Relaxed surfaces of PtFe7N2 (P4/mmm)

Miller indices refer to the conventional cell with roughly a = 3.8 Å, c = 7.6 Å. A slab's termination, or an adsorbate's site, needn't be the most stable one. Unless it was free, the lattice is the bulk crystal's, which may come from another functional.

A (100) slab (21 Fe, 6 N and 3 Pt atoms, net moment 61.8 μB), relaxed in r2SCAN with the first 10 atoms held:
30
Lattice="3.8261 0 0 0 7.6079 0 0 0 23.7852" pbc="T T F"
Pt 0 0 10.936
Fe 1.913 1.961 10.936
Fe 0 3.804 10.936
Fe 1.913 5.647 10.936
Fe 1.913 0 12.849
N 1.913 1.9 12.849
Fe 0 1.961 12.849
Fe 1.913 3.804 12.849
Fe 0 5.647 12.849
N 1.913 5.708 12.849
Fe 1.913 1.711 7
Fe 1.913 5.897 7
Pt 0 0 7.209
Fe 0 3.804 7.364
N 1.913 1.898 9.032
Fe 0 1.985 8.984
Fe 1.913 3.804 8.967
Fe 0 5.623 8.984
N 1.913 5.71 9.032
Fe 1.913 0 9.074
Fe 0 3.804 14.712
Pt 0 0 14.792
Fe 1.913 1.938 14.766
Fe 1.913 5.67 14.766
Fe 1.913 3.804 16.441
Fe 0 1.977 16.519
Fe 0 5.631 16.519
Fe 1.913 0 16.593
N 1.913 1.92 16.786
N 1.913 5.688 16.786

A (101) slab (21 Fe, 6 N and 3 Pt atoms, net moment 61.5 μB), relaxed in r2SCAN with the first 10 atoms held:
30
Lattice="3.8261 0 0 0 8.5158 0 0 0 23.6464" pbc="T T F"
Fe 0 1.679 10.528
Fe 1.913 5.937 10.528
Fe 1.913 3.326 11.356
N 1.913 7.634 11.382
Fe 0 7.689 11.409
Fe 1.913 0.82 12.237
Pt 0 5.078 12.237
Fe 0 2.466 13.065
N 1.913 2.521 13.093
Fe 1.913 6.83 13.118
Fe 0 3.697 7.42
Fe 1.913 7.659 7.36
N 1.913 0.953 7.842
Fe 1.913 5.242 8.047
Fe 0 1 8.088
Fe 1.913 2.634 8.66
Pt 0 6.821 8.732
Fe 1.913 0.066 9.677
Fe 0 4.2 9.706
N 1.913 4.234 9.719
Fe 0 0.08 13.92
Fe 1.913 4.309 13.939
Fe 0 6.027 14.797
Fe 1.913 1.762 14.887
N 1.913 6.063 14.939
Fe 1.913 7.904 15.333
Pt 0 3.41 15.557
Fe 1.913 4.707 16.342
Fe 0 1.051 16.431
N 1.913 0.796 16.537

A (112) slab (35 Fe, 10 N and 5 Pt atoms, net moment 102.6 μB), relaxed in r2SCAN:
50
Lattice="5.4109 0 0 0 9.3358 0 0 0 25.2462" pbc="T T F"
N 0 9.276 7.133
Fe 1.329 8.489 8.1
Fe 4.082 8.489 8.1
Fe 0 1.434 8.163
Fe 1.49 3.77 8.23
Fe 3.921 3.77 8.23
Fe 2.705 6.025 8.304
Pt 0 6.091 8.315
Fe 2.705 1.439 8.393
N 0 3.048 9.228
N 2.705 7.727 9.211
Fe 0 9.299 10.329
Fe 2.705 9.294 10.342
Fe 1.343 2.284 10.387
Fe 4.068 2.284 10.387
Fe 0 4.617 10.424
Pt 2.705 4.653 10.487
Fe 1.364 7.038 10.465
Fe 4.047 7.038 10.465
N 2.705 1.508 11.496
N 0 6.183 11.535
Fe 1.341 0.654 12.528
Fe 4.07 0.654 12.528
Pt 0 3.064 12.623
Fe 2.705 3.064 12.623
Fe 0 7.732 12.623
Fe 2.705 7.732 12.623
Fe 1.341 5.473 12.718
Fe 4.07 5.473 12.718
N 0 9.28 13.711
N 2.705 4.619 13.75
Fe 0 1.51 14.822
Pt 2.705 1.474 14.759
Fe 1.364 8.425 14.781
Fe 4.047 8.425 14.781
Fe 1.343 3.843 14.859
Fe 4.068 3.843 14.859
Fe 0 6.164 14.917
Fe 2.705 6.169 14.904
N 0 3.079 16.018
N 2.705 7.736 16.035
Pt 0 0.036 16.931
Fe 2.705 0.102 16.942
Fe 2.705 4.688 16.854
Fe 1.49 2.358 17.016
Fe 3.921 2.358 17.016
Fe 0 4.693 17.083
Fe 1.329 6.974 17.146
Fe 4.082 6.974 17.146
N 0 6.187 18.113
